Relaxed structures from a DFT study of interstitial Fe in Ta2O5 (C2/c)

They can include metastable forms and reference structures, such as a clean host or a free molecule. Learned potentials proposed many of the starting structures, and made any amorphous part.

A periodic cell (FeO50Ta20, charge +2, atomic moments summing to 3.9 μB), relaxed in r2SCAN:
71
Lattice="6.4114 -7.3006 0.0282 -7.7548 -2.4335 5.341 -5.068 -7.3006 -5.3974" pbc="T T T"
Ta -0.74 -13.371 -4.069
O -5.377 -6.794 -4.045
Ta -3.625 -6.049 -3.952
Ta -3.577 -10.968 -3.929
O -1.756 -14.935 -3.377
O -1.754 -10.058 -3.38
O -4.259 -9.436 -2.867
O 2.148 -11.87 -2.815
O -7.138 -9.982 -2.579
O -0.729 -12.417 -2.509
O -0.705 -7.543 -2.537
O -3.253 -11.806 -2.014
O 3.172 -9.357 -1.989
O -3.235 -6.932 -2.004
Ta -7.763 -8.485 -1.474
O -6.069 -12.644 -1.38
Ta -1.399 -10.904 -1.414
Ta -1.461 -6.103 -1.421
Ta -4.304 -13.347 -1.31
Ta 2.152 -10.875 -1.252
O 0.374 -10.194 -1.336
Ta -4.254 -8.508 -1.284
O -6.021 -7.753 -1.335
O 0.388 -5.331 -1.319
Ta 2.205 -6.16 -1.226
O -2.424 -14.24 -0.717
O -8.855 -11.802 -0.702
O -2.422 -9.359 -0.686
O 3.993 -6.934 -0.66
O -2.412 -4.51 -0.694
O -4.928 -14.863 -0.178
O -4.931 -9.997 -0.182
O 1.446 -7.596 -0.163
O -4.934 -5.106 -0.177
O 1.422 -2.742 -0.179
O -7.828 -14.314 0.138
O -7.844 -9.449 0.1
O -1.407 -2.156 0.126
O -1.413 -11.867 0.152
O -1.405 -7.02 0.16
O -3.934 -12.51 0.647
O -10.354 -10.083 0.66
O -3.913 -7.634 0.667
O 2.488 -5.215 0.716
O -3.916 -2.767 0.671
Ta -8.548 -6.132 1.109
Ta -8.459 -10.96 1.241
Ta -2.062 -3.653 1.245
O -6.7 -11.67 1.318
Ta -2.062 -8.542 1.273
Ta -4.926 -10.96 1.389
O -0.296 -9.247 1.367
Ta 1.473 -8.527 1.436
O -6.712 -6.733 1.371
Ta -4.842 -6.077 1.355
O -0.289 -4.36 1.353
O -3.095 -10.074 1.993
O -9.503 -7.635 1.957
O -3.123 -5.188 1.993
O -5.601 -9.45 2.501
O 0.79 -7.022 2.529
O -5.647 -4.633 2.627
O -2.121 -7.554 2.829
O -8.536 -5.114 2.77
O -4.584 -2.061 3.337
O -4.633 -6.946 3.391
Fe -6.914 -6.001 3.385
Ta -2.75 -10.893 3.944
O -0.956 -10.224 4.04
Ta -2.774 -6.064 3.967
Ta -5.546 -3.491 4.173

A periodic cell (FeO50Ta20, charge +2), relaxed in r2SCAN:
71
Lattice="6.4114 -7.3006 0.0282 -7.7548 -2.4335 5.341 -5.068 -7.3006 -5.3974" pbc="T T T"
Ta -0.745 -13.385 -4.093
O -5.383 -6.791 -4.044
Ta -3.619 -6.071 -3.955
Ta -3.587 -10.966 -3.934
O -1.768 -14.935 -3.372
O -1.767 -10.063 -3.389
O -4.264 -9.423 -2.902
O 2.145 -11.869 -2.83
O -7.158 -9.992 -2.57
O -0.741 -12.417 -2.531
O -0.725 -7.542 -2.535
O -3.255 -11.804 -2.024
O 3.221 -9.384 -2.005
O -3.251 -6.933 -2.01
Ta -7.795 -8.489 -1.459
O -6.046 -12.65 -1.35
Ta -1.397 -10.922 -1.416
Ta -1.458 -6.077 -1.418
Ta -4.265 -13.361 -1.275
Ta 2.146 -10.881 -1.272
O 0.368 -10.189 -1.346
Ta -4.264 -8.511 -1.297
O -6.035 -7.78 -1.333
O 0.335 -5.266 -1.344
Ta 2.137 -6.111 -1.214
O -2.405 -14.235 -0.67
O -8.862 -11.805 -0.718
O -2.428 -9.371 -0.689
O 3.973 -6.937 -0.667
O -2.439 -4.507 -0.685
O 1.423 -2.829 -0.266
O -4.927 -14.863 -0.167
O -4.922 -10.01 -0.187
O -4.962 -5.121 -0.234
O 1.413 -7.568 -0.145
O -7.848 -14.316 0.116
O -7.846 -9.454 0.112
O -1.401 -11.881 0.161
O -1.411 -7.016 0.159
O -1.417 -2.126 0.153
O -10.364 -10.099 0.647
O -3.924 -7.638 0.643
O -3.897 -12.504 0.699
O 2.471 -5.218 0.713
O -3.935 -2.762 0.662
Ta -8.477 -10.954 1.244
Ta -8.518 -6.098 1.204
Ta -2.059 -3.625 1.236
O -6.704 -11.659 1.328
Ta -2.074 -8.54 1.256
Ta -4.815 -6.048 1.315
Ta -4.933 -10.948 1.399
O -0.311 -9.225 1.382
Ta 1.471 -8.526 1.442
O -6.689 -6.759 1.444
O -0.297 -4.357 1.36
O -3.066 -10.108 1.996
O -9.51 -7.625 1.961
O -3.118 -5.19 1.976
O -5.578 -9.443 2.523
O -5.652 -4.566 2.516
O 0.798 -7.022 2.563
O -2.216 -7.552 2.82
O -8.345 -5.202 2.906
Fe -6.593 -6.072 3.317
O -4.602 -2.077 3.35
O -4.748 -6.851 3.398
Ta -2.748 -10.894 3.943
Ta -2.742 -6.034 3.965
O -0.97 -10.204 4.068
Ta -5.587 -3.55 4.141

A periodic cell (FeO50Ta20, charge +2, atomic moments summing to 2 μB), relaxed in r2SCAN:
71
Lattice="6.4114 -7.3006 0.0282 -7.7548 -2.4335 5.341 -5.068 -7.3006 -5.3974" pbc="T T T"
Ta -0.741 -13.379 -4.076
O -5.379 -6.797 -4.037
Ta -3.586 -10.972 -3.935
Ta -3.623 -6.058 -3.945
O -1.761 -14.938 -3.372
O -1.765 -10.063 -3.389
O -4.259 -9.426 -2.894
O 2.146 -11.872 -2.817
O -7.146 -9.985 -2.576
O -0.735 -12.421 -2.516
O -0.705 -7.536 -2.541
O -3.259 -11.809 -2.027
O 3.17 -9.356 -1.99
O -3.231 -6.931 -2.003
Ta -7.78 -8.487 -1.465
O -6.057 -12.648 -1.369
Ta -1.401 -10.915 -1.416
Ta -1.439 -6.081 -1.423
Ta -4.293 -13.355 -1.292
Ta 2.149 -10.877 -1.257
O 0.369 -10.2 -1.343
Ta -4.252 -8.509 -1.296
O -6.028 -7.77 -1.322
O 0.383 -5.257 -1.328
Ta 2.182 -6.135 -1.227
O -2.414 -14.24 -0.691
O -8.869 -11.818 -0.702
O -2.424 -9.367 -0.696
O 3.976 -6.927 -0.659
O -2.42 -4.505 -0.692
O 1.383 -2.808 -0.254
O -4.925 -14.867 -0.166
O -4.924 -10 -0.188
O 1.432 -7.571 -0.154
O -4.94 -5.118 -0.19
O -7.821 -14.321 0.138
O -7.852 -9.457 0.104
O -1.396 -7.019 0.147
O -1.416 -2.137 0.141
O -1.405 -11.878 0.155
O -3.923 -12.505 0.664
O -10.366 -10.1 0.656
O -3.905 -7.643 0.651
O 2.486 -5.209 0.717
O -3.925 -2.766 0.667
Ta -8.465 -10.963 1.242
Ta -8.537 -6.113 1.157
Ta -2.064 -3.64 1.242
O -6.702 -11.667 1.317
Ta -2.057 -8.54 1.265
Ta -4.816 -6.082 1.342
Ta -4.929 -10.95 1.391
O -0.295 -9.249 1.359
Ta 1.47 -8.525 1.44
O -0.295 -4.361 1.362
O -6.697 -6.738 1.457
O -3.095 -10.069 1.994
O -9.505 -7.631 1.959
O -3.122 -5.186 1.989
O -5.606 -9.446 2.508
O 0.794 -7.03 2.547
O -5.653 -4.631 2.588
O -2.108 -7.547 2.816
O -8.519 -5.114 2.807
Fe -6.802 -5.973 3.331
O -4.6 -2.084 3.341
O -4.603 -6.949 3.384
Ta -2.758 -10.886 3.948
O -0.969 -10.203 4.049
Ta -2.764 -6.064 3.971
Ta -5.58 -3.522 4.175

A periodic cell (FeO50Ta20, charge +1, atomic moments summing to 3 μB), relaxed in r2SCAN:
71
Lattice="6.4114 -7.3006 0.0282 -7.7548 -2.4335 5.341 -5.068 -7.3006 -5.3974" pbc="T T T"
Ta -0.777 -13.387 -4.157
O -5.414 -6.789 -4.078
Ta -3.645 -10.938 -3.992
Ta -3.645 -6.088 -3.972
O -1.782 -14.907 -3.378
O -1.796 -10.057 -3.401
O -4.303 -9.442 -2.86
O 2.107 -11.88 -2.827
O -0.739 -12.424 -2.561
O -7.197 -9.966 -2.572
O -0.755 -7.568 -2.548
O -3.286 -11.797 -2.024
O 3.107 -9.356 -1.992
O -3.271 -6.926 -2.031
Ta -1.492 -11.005 -1.479
Ta -7.833 -8.458 -1.451
Ta -1.441 -5.979 -1.479
O -6.074 -12.609 -1.368
O 0.309 -10.15 -1.376
O -6.063 -7.757 -1.368
O 0.333 -5.286 -1.36
Ta -4.319 -13.357 -1.272
Ta 2.12 -10.92 -1.261
Ta -4.289 -8.47 -1.299
Ta 2.125 -5.989 -1.288
O -2.461 -14.219 -0.704
O -8.879 -11.777 -0.737
O -2.417 -9.336 -0.734
Fe -0.234 -8.326 -0.66
O 3.949 -6.911 -0.685
O -2.478 -4.461 -0.706
O -4.976 -14.852 -0.175
O -4.934 -9.977 -0.171
O 1.48 -7.519 -0.153
O -4.998 -5.1 -0.187
O 1.43 -2.673 -0.16
O -7.866 -14.288 0.103
O -1.452 -11.861 0.139
O -7.859 -9.424 0.118
O -1.461 -2.123 0.147
O -1.49 -6.964 0.155
O -10.376 -10.056 0.634
O -3.961 -12.492 0.664
O -3.969 -7.621 0.677
O 2.45 -5.182 0.69
O -3.973 -2.748 0.666
Ta -8.536 -10.967 1.17
Ta -8.533 -6.074 1.219
O -6.761 -11.655 1.291
O -0.361 -9.212 1.344
Ta -2.191 -8.509 1.295
O -6.754 -6.773 1.307
O -0.35 -4.345 1.33
Ta -2.122 -3.635 1.258
Ta -4.986 -10.949 1.391
Ta -4.986 -6.052 1.393
Ta 1.458 -8.526 1.501
O -9.544 -7.625 1.948
O -3.156 -10.062 1.993
O -3.14 -5.18 1.979
O -5.653 -9.435 2.513
O 0.752 -6.992 2.537
O -5.651 -4.56 2.509
O -2.11 -7.531 2.846
O -8.544 -5.11 2.79
O -4.621 -6.904 3.337
O -4.63 -2.051 3.362
Ta -2.801 -10.917 3.938
Ta -2.776 -6.021 3.931
O -1.028 -10.19 4.01
Ta -5.672 -3.595 4.079

A periodic cell (FeO50Ta20, charge +1, atomic moments summing to 3 μB), relaxed in r2SCAN:
71
Lattice="6.4114 -7.3006 0.0282 -7.7548 -2.4335 5.341 -5.068 -7.3006 -5.3974" pbc="T T T"
Ta -0.779 -13.413 -4.116
O -5.417 -6.833 -4.068
Ta -3.65 -10.989 -3.974
Ta -3.652 -6.121 -3.966
O -1.805 -14.954 -3.37
O -1.787 -10.09 -3.379
O 2.075 -11.9 -2.888
O -4.308 -9.482 -2.863
O -7.205 -10.008 -2.572
O -0.777 -12.446 -2.545
O -0.778 -7.584 -2.545
O -3.282 -11.825 -1.999
O 3.122 -9.408 -1.996
O -3.297 -6.957 -2.028
Ta -1.481 -10.929 -1.482
Ta -7.859 -8.498 -1.448
O -6.086 -7.799 -1.379
Ta -1.434 -6.096 -1.438
Ta -4.325 -13.364 -1.262
O -6.096 -12.656 -1.342
Ta 2.173 -10.984 -1.311
O 0.33 -10.273 -1.259
Ta -4.313 -8.506 -1.303
O 0.326 -5.37 -1.327
Ta 2.098 -6.087 -1.24
O -2.447 -14.229 -0.691
O -8.884 -11.819 -0.707
O -2.473 -9.394 -0.704
O 3.938 -6.965 -0.662
O -2.475 -4.53 -0.715
O -4.952 -14.893 -0.172
O -4.985 -10.016 -0.181
O -4.97 -5.201 -0.207
O 1.428 -7.608 -0.142
O 1.422 -2.713 -0.131
O -7.874 -14.336 0.125
O -7.863 -9.467 0.124
O -1.469 -7.03 0.146
O -1.511 -2.183 0.141
O -1.361 -11.837 0.187
O -3.934 -12.502 0.667
O -10.376 -10.104 0.657
O -3.986 -7.684 0.656
O 2.442 -5.233 0.706
O -4.02 -2.858 0.695
Fe 0.445 -10.978 0.926
Ta -8.499 -10.986 1.221
Ta -8.557 -6.122 1.226
O -6.745 -11.705 1.337
Ta -2.19 -8.505 1.264
O -6.766 -6.805 1.325
O -0.352 -4.4 1.348
Ta -2.121 -3.693 1.274
Ta -4.978 -10.952 1.399
O -0.416 -9.216 1.404
Ta -4.975 -6.159 1.441
Ta 1.434 -8.491 1.47
O -3.157 -10.082 2.002
O -9.554 -7.647 1.967
O -3.16 -5.223 1.994
O -5.661 -9.477 2.521
O 0.731 -7.008 2.557
O -5.657 -4.627 2.587
O -2.146 -7.554 2.834
O -8.529 -5.123 2.782
O -4.641 -6.977 3.369
O -4.642 -2.072 3.389
Ta -2.806 -10.946 3.944
Ta -2.803 -6.065 3.959
O -1.029 -10.226 4.054
Ta -5.665 -3.583 4.174

A periodic cell (FeO50Ta20, charge +1, atomic moments summing to 3 μB), relaxed in r2SCAN:
71
Lattice="6.4114 -7.3006 0.0282 -7.7548 -2.4335 5.341 -5.068 -7.3006 -5.3974" pbc="T T T"
Ta -0.737 -13.378 -4.078
O -5.375 -6.793 -4.042
Ta -3.608 -6.071 -3.952
Ta -3.589 -10.98 -3.912
O -1.758 -14.933 -3.379
O -1.754 -10.063 -3.371
O -4.262 -9.445 -2.854
O 2.151 -11.874 -2.82
O -7.152 -9.996 -2.576
O -0.734 -12.418 -2.518
O -0.713 -7.543 -2.543
O -3.25 -11.809 -2.003
O 3.164 -9.359 -1.983
O -3.238 -6.935 -2.004
Ta -7.8 -8.499 -1.467
O -6.061 -12.646 -1.365
Ta -1.397 -10.907 -1.411
O -6.036 -7.775 -1.358
Ta -1.43 -6.083 -1.424
Ta -4.293 -13.356 -1.287
Ta 2.149 -10.898 -1.253
O 0.372 -10.197 -1.336
Ta -4.265 -8.494 -1.277
O 0.379 -5.298 -1.313
Ta 2.171 -6.142 -1.217
O -2.429 -14.241 -0.709
O -8.854 -11.809 -0.71
O -2.422 -9.37 -0.689
O 3.979 -6.929 -0.657
O -2.416 -4.508 -0.695
O -4.933 -14.862 -0.166
O -4.931 -9.993 -0.168
O -4.939 -5.12 -0.197
O 1.443 -7.581 -0.138
O 1.451 -2.732 -0.146
O -7.83 -14.318 0.128
O -7.834 -9.454 0.108
O -1.399 -7.023 0.149
O -1.409 -2.151 0.139
O -1.402 -11.872 0.161
O -3.933 -12.504 0.66
O -10.344 -10.073 0.656
O -3.901 -7.644 0.662
O 2.486 -5.211 0.72
O -3.92 -2.77 0.672
Ta -8.514 -6.13 1.142
Ta -8.481 -10.961 1.233
Ta -2.074 -3.663 1.248
O -6.71 -11.662 1.318
Ta -2.075 -8.535 1.268
O -6.696 -6.806 1.309
Ta -4.931 -10.965 1.398
O -0.302 -9.242 1.361
Ta -4.871 -6.085 1.357
O -0.297 -4.366 1.359
Ta 1.469 -8.54 1.459
O -3.101 -10.071 1.997
O -9.504 -7.633 1.963
O -3.083 -5.216 1.98
O -5.607 -9.451 2.519
O 0.789 -7.019 2.542
O -5.553 -4.547 2.507
O -2.12 -7.561 2.831
O -8.534 -5.112 2.799
Fe -6.82 -5.908 3.304
O -4.643 -6.923 3.391
O -4.592 -2.054 3.351
Ta -2.758 -10.896 3.953
O -0.979 -10.178 4.044
Ta -2.768 -6.056 3.959
Ta -5.608 -3.561 4.144

A periodic cell (FeO120Ta48, charge +2, atomic moments summing to 3.9 μB), relaxed in r2SCAN:
169
Lattice="-12.8228 0 -0.0563 -3.7247 7.3006 -10.7666 -3.7247 -7.3006 -10.7666" pbc="T T T"
O -17.804 -0.346 -20.892
O -7.77 0.483 -20.197
O -10.571 -0.349 -19.549
O -13.083 0.274 -19.018
O -15.972 -0.275 -18.733
O -12.075 -2.066 -18.194
O -18.478 0.352 -18.204
Ta -10.206 -1.17 -17.595
Ta -16.635 1.233 -17.621
O -8.449 -0.461 -17.492
O -14.861 1.936 -17.526
Ta -6.678 -1.176 -17.407
Ta -13.088 1.23 -17.44
O -17.663 -2.063 -16.879
O -11.248 0.344 -16.858
O -17.659 2.775 -16.879
O -7.341 -2.698 -16.308
O -13.75 -0.288 -16.327
O -7.354 2.154 -16.293
O -10.253 -2.17 -16.04
O -16.646 0.276 -16.044
O -10.229 2.688 -16.026
O -12.762 -2.801 -15.484
O -6.336 -0.343 -15.456
O -12.747 2.077 -15.486
Ta -10.867 -3.686 -14.909
Ta -17.317 -1.213 -14.919
Ta -10.911 1.196 -14.901
Ta -17.33 3.606 -14.921
O -9.106 -4.386 -14.825
O -15.546 -1.938 -14.843
O -9.136 0.481 -14.81
O -15.547 2.906 -14.827
Ta -7.325 -3.667 -14.743
Ta -13.782 -1.211 -14.731
Ta -7.367 1.191 -14.715
Ta -13.777 3.599 -14.721
O -11.928 -0.352 -14.17
O -11.923 4.513 -14.172
O -5.508 -2.774 -14.15
O -5.522 2.078 -14.132
O -14.457 0.284 -13.651
O -14.417 -4.595 -13.645
O -8.027 -2.168 -13.632
O -8.024 2.705 -13.608
O -14.428 5.13 -13.637
O -17.31 -5.131 -13.381
O -17.321 4.589 -13.363
O -10.893 -2.709 -13.341
O -17.32 -0.267 -13.344
O -10.914 2.162 -13.334
O -6.993 -4.514 -12.791
O -13.416 -2.084 -12.81
O -7.015 0.341 -12.772
O -13.427 2.774 -12.8
O -7.002 5.223 -12.788
Ta -11.56 -6.055 -12.213
Ta -5.155 -3.631 -12.202
O -16.205 -2.922 -12.162
Ta -11.565 -1.221 -12.24
Ta -5.194 1.23 -12.18
O -16.24 1.955 -12.158
Ta -11.567 3.678 -12.228
Ta -5.148 6.109 -12.212
Ta -8.01 -6.056 -12.069
O -9.788 -5.348 -12.143
Ta -14.433 -3.633 -12.07
Ta -8.027 -1.225 -12.059
O -9.799 -0.495 -12.119
Ta -14.482 1.249 -12.077
Ta -8.016 3.7 -12.059
O -9.798 4.388 -12.137
Ta -14.428 6.095 -12.065
O -12.584 -4.515 -11.489
O -6.18 -2.086 -11.457
O -12.603 0.348 -11.499
O -12.591 5.215 -11.487
O -6.201 2.784 -11.449
O -15.094 -5.137 -10.96
O -15.108 -0.269 -10.965
O -15.108 4.601 -10.953
O -8.694 7.036 -10.962
O -8.683 -2.72 -10.938
O -8.708 2.179 -10.934
O -11.578 -2.159 -10.655
O -11.578 2.711 -10.656
O -11.57 -7.023 -10.649
O -5.16 -4.601 -10.635
O -5.184 0.268 -10.609
O -5.169 5.146 -10.63
O -7.665 -5.229 -10.108
O -14.084 -2.78 -10.121
O -7.686 -0.357 -10.1
O -14.108 2.09 -10.135
O -7.684 4.529 -10.097
Ta -12.31 1.173 -9.643
Ta -5.816 -6.12 -9.538
O -10.465 -4.384 -9.459
Ta -12.238 -3.676 -9.545
Ta -5.825 -1.261 -9.511
Ta -5.834 3.665 -9.522
O -10.464 5.363 -9.453
Ta -12.241 6.069 -9.542
Ta -15.093 -6.102 -9.39
Ta -8.681 -3.702 -9.378
O -4.054 -1.951 -9.409
Ta -15.101 -1.238 -9.396
O -10.476 0.557 -9.391
Ta -8.604 1.201 -9.405
O -4.069 2.936 -9.415
Ta -15.12 3.653 -9.373
Ta -8.696 6.095 -9.391
O -13.257 -5.212 -8.802
O -6.848 -2.799 -8.779
O -13.257 -0.355 -8.814
O -6.888 2.098 -8.773
O -13.267 4.524 -8.801
O -9.352 -2.189 -8.257
O -2.945 -4.601 -8.214
O -2.941 0.265 -8.222
O -2.956 5.154 -8.212
O -9.412 2.653 -8.139
O -5.818 -5.161 -7.952
O -12.225 -2.707 -7.968
O -12.295 2.18 -7.992
O -5.887 -0.272 -7.948
O -5.847 4.609 -7.941
O -8.339 -4.535 -7.415
O -14.746 -2.091 -7.429
O -8.403 0.334 -7.373
Fe -10.664 1.265 -7.365
O -14.764 2.793 -7.437
Ta -6.475 -3.685 -6.847
Ta -12.965 -1.26 -6.847
Ta -6.518 1.22 -6.811
Ta -12.95 3.718 -6.845
O -11.135 4.359 -6.757
O -4.723 -2.933 -6.739
O -11.113 -0.508 -6.741
Ta -2.954 1.234 -6.654
O -4.741 1.92 -6.742
Ta -2.956 -3.66 -6.633
Ta -9.282 -1.345 -6.637
Ta -9.316 3.799 -6.604
O -7.509 -2.113 -6.088
O -13.915 0.338 -6.134
O -7.54 2.782 -6.079
O -10.064 -2.755 -5.557
O -10.081 2.12 -5.588
O -3.608 -0.276 -5.547
O -12.914 -2.179 -5.271
O -12.923 2.698 -5.309
O -6.516 0.259 -5.248
O -2.601 -2.788 -4.696
O -9.016 -0.369 -4.707
O -2.598 2.081 -4.71
Ta -13.585 1.196 -4.177
O -5.395 -1.943 -4.05
Ta -7.173 -1.239 -4.109
O -11.8 0.495 -4.083
Ta -3.621 -1.235 -3.974
Ta -10.022 1.178 -3.949
O -1.774 -0.35 -3.385
O -8.186 2.085 -3.414
O -4.283 0.277 -2.868
O -7.169 -0.272 -2.551
O -9.684 0.348 -2.042
O -12.477 -0.488 -1.401
O -2.45 0.346 -0.707

A periodic cell (FeO120Ta48, charge +4, atomic moments summing to 1.9 μB), relaxed in r2SCAN:
169
Lattice="-12.8228 0 -0.0563 -3.7247 7.3006 -10.7666 -3.7247 -7.3006 -10.7666" pbc="T T T"
O -17.836 -0.355 -20.913
O -7.785 0.497 -20.172
Ta -18.804 1.021 -20.046
O -10.556 -0.347 -19.517
O -13.068 0.274 -19.026
O -16.028 -0.251 -18.759
O -12.076 -2.085 -18.169
O -18.54 0.397 -18.189
Ta -10.226 -1.229 -17.553
Ta -16.599 1.274 -17.628
O -8.461 -0.499 -17.476
Ta -13.058 1.233 -17.453
O -14.844 1.963 -17.549
Ta -6.704 -1.239 -17.369
O -17.673 -2.079 -16.87
O -17.667 2.791 -16.915
O -11.253 0.333 -16.849
O -13.783 -0.267 -16.363
O -7.383 -2.729 -16.289
O -7.334 2.151 -16.344
O -16.626 0.295 -16.055
O -10.232 -2.171 -15.976
O -10.229 2.699 -16.017
O -12.759 -2.774 -15.485
O -6.334 -0.35 -15.459
O -12.735 2.07 -15.499
Ta -17.294 -1.176 -14.962
Ta -10.956 -3.662 -14.884
Ta -10.896 1.195 -14.904
O -15.533 2.908 -14.859
Ta -17.296 3.619 -14.922
O -9.168 -4.396 -14.788
O -15.546 -1.941 -14.812
Ta -13.781 -1.197 -14.786
O -9.12 0.492 -14.808
Ta -13.752 3.614 -14.784
Ta -7.431 -3.682 -14.715
Ta -7.351 1.215 -14.737
O -11.917 4.515 -14.182
O -5.475 -2.776 -14.104
O -11.925 -0.362 -14.147
O -5.506 2.084 -14.15
O -14.5 -4.613 -13.698
O -14.425 0.291 -13.656
O -14.443 5.129 -13.69
O -8.01 -2.169 -13.606
O -8.004 2.717 -13.629
O -17.318 -0.267 -13.364
O -17.319 4.601 -13.369
O -17.306 -5.153 -13.337
O -10.951 -2.717 -13.3
O -10.906 2.157 -13.333
O -13.458 -2.083 -12.835
O -7.009 0.347 -12.779
O -13.413 2.798 -12.818
O -7 5.227 -12.771
O -6.993 -4.515 -12.737
Ta -11.568 -6.138 -12.257
Ta -5.263 -3.625 -12.335
Ta -11.558 3.687 -12.252
Ta -14.296 -3.662 -12.187
Ta -11.58 -1.166 -12.225
Ta -5.158 1.241 -12.19
O -16.213 1.951 -12.168
Ta -5.155 6.107 -12.187
O -9.813 -5.371 -12.105
O -9.811 -0.514 -12.087
Ta -14.427 1.272 -12.091
O -9.787 4.381 -12.138
Ta -14.442 6.059 -12.117
Ta -8.052 -6.106 -11.992
Ta -8.011 -1.184 -12.038
Ta -8.01 3.665 -12.044
O -16.212 -3.042 -11.936
O -12.675 -4.545 -11.485
O -6.185 -2.102 -11.461
O -12.598 0.366 -11.492
O -6.177 2.776 -11.452
O -12.593 5.222 -11.49
O -15.105 -0.242 -10.963
O -15.104 4.594 -10.965
O -8.693 -2.708 -10.934
O -8.683 2.157 -10.934
O -8.662 7.022 -10.898
O -15.198 -5.088 -10.85
O -11.602 -7.036 -10.651
O -11.791 -2.185 -10.664
O -11.566 2.734 -10.654
O -5.129 0.245 -10.623
O -5.176 5.15 -10.616
O -4.961 -4.43 -10.486
O -7.594 -5.178 -10.102
Fe -16.162 -3.694 -10.102
O -14.415 -2.852 -10.073
O -7.656 -0.359 -10.084
O -14.09 2.099 -10.123
O -7.677 4.516 -10.086
Ta -12.217 1.262 -9.565
Ta -5.876 -6.149 -9.478
Ta -12.229 -3.7 -9.516
Ta -5.868 -1.197 -9.504
O -10.471 0.494 -9.451
Ta -5.831 3.635 -9.502
Ta -12.231 6.035 -9.542
O -10.478 -4.366 -9.438
Ta -8.675 -3.636 -9.353
O -4.039 -2.036 -9.393
O -4.058 2.935 -9.408
Ta -15.108 3.638 -9.387
O -10.467 5.338 -9.433
Ta -15.078 -1.014 -9.31
Ta -8.699 1.221 -9.349
Ta -8.698 6.022 -9.319
O -13.315 -5.215 -8.796
O -6.851 -2.773 -8.775
O -13.285 -0.336 -8.815
O -6.854 2.085 -8.766
O -13.266 4.525 -8.799
O -3.042 -4.457 -8.372
O -9.367 -2.158 -8.27
O -3.065 0.337 -8.2
O -9.369 2.709 -8.243
O -2.938 5.165 -8.209
O -12.297 -2.699 -7.985
O -12.263 2.165 -7.962
O -5.828 -5.138 -7.938
O -5.824 -0.264 -7.935
O -5.846 4.594 -7.923
O -8.332 -4.517 -7.418
O -14.783 -2.053 -7.415
O -8.344 0.342 -7.41
O -14.775 2.789 -7.422
Ta -6.506 -3.644 -6.82
Ta -12.928 -1.194 -6.824
O -11.146 -0.503 -6.769
Ta -6.535 1.249 -6.816
Ta -12.928 3.665 -6.842
O -11.155 4.377 -6.751
O -4.72 -2.923 -6.728
Ta -9.374 -1.204 -6.684
O -4.755 1.97 -6.692
Ta -9.386 3.661 -6.659
Ta -2.952 -3.578 -6.577
Ta -2.99 1.298 -6.573
O -7.517 -2.091 -6.092
O -13.949 0.353 -6.11
O -7.541 2.783 -6.07
O -10.022 -2.724 -5.589
O -10.042 2.145 -5.565
O -3.628 -0.251 -5.511
O -12.921 -2.168 -5.274
O -6.522 0.268 -5.252
O -12.941 2.707 -5.264
O -2.62 -2.776 -4.726
O -9.023 -0.372 -4.74
O -2.629 2.101 -4.666
Ta -7.155 -1.264 -4.175
Ta -13.575 1.187 -4.17
O -11.821 0.461 -4.09
O -5.389 -1.946 -4.047
Ta -10.032 1.138 -4.022
Ta -3.622 -1.208 -3.935
O -1.788 -0.339 -3.37
O -8.24 2.081 -3.389
O -4.298 0.286 -2.828
O -7.182 -0.291 -2.578
O -9.713 0.342 -2.051
O -12.479 -0.494 -1.398
O -2.41 0.408 -0.672
